Relaxed structures from a DFT study of these cases:
- the Σ5 (310)[001] symmetric tilt grain boundary in bcc Mo; pulled along its normal at 0 K with the lateral lattice held, 26-site bicrystal 3.2 Å across at its narrowest with boundaries 13 Å apart
- a perfect crystal of bcc Mo; pulled normal to (310) at 0 K with the lateral lattice held and no shear, in its smallest cell

They can include metastable forms, forms that only their symmetry keeps from distorting, and reference structures, such as a clean host or a free molecule. Many lattices were held, and may come from another functional. Learned potentials proposed many of the starting structures, and made any amorphous part.

A periodic cell (1 Mo atom), relaxed in RPBE with the lattice held, which leaves a tensile stress of 37.0 GPa along z:
1
Lattice="1.5886 -2.0095 -1.2157 1.5886 2.0095 1.2157 -1.5886 -1.0047 2.4315" pbc="T T T"
Mo 0 0 0

A periodic cell (1 Mo atom), relaxed in RPBE with the lattice held, which leaves a tensile stress of 37.4 GPa along z:
1
Lattice="1.5886 -2.0095 -1.2459 1.5886 2.0095 1.2459 -1.5886 -1.0047 2.4917" pbc="T T T"
Mo 0 0 0

A periodic cell (1 Mo atom), relaxed in RPBE with the lattice held, which leaves a tensile stress of 37.5 GPa along z:
1
Lattice="1.5886 -2.0095 -1.3062 1.5886 2.0095 1.3062 -1.5886 -1.0047 2.6123" pbc="T T T"
Mo 0 0 0

A periodic cell (1 Mo atom), relaxed in RPBE with the lattice held, which leaves a tensile stress of 37.4 GPa along z:
1
Lattice="1.5886 -2.0095 -1.3363 1.5886 2.0095 1.3363 -1.5886 -1.0047 2.6726" pbc="T T T"
Mo 0 0 0

A periodic cell (1 Mo atom), relaxed in RPBE with the lattice held, which leaves a tensile stress of 37.2 GPa along z:
1
Lattice="1.5886 -2.0095 -1.3664 1.5886 2.0095 1.3664 -1.5886 -1.0047 2.7329" pbc="T T T"
Mo 0 0 0

A periodic cell (1 Mo atom), relaxed in RPBE with the lattice held, which leaves a tensile stress of 37.6 GPa along z:
1
Lattice="1.5886 -2.0095 -1.2835 1.5886 2.0095 1.2835 -1.5886 -1.0047 2.5671" pbc="T T T"
Mo 0 0 0
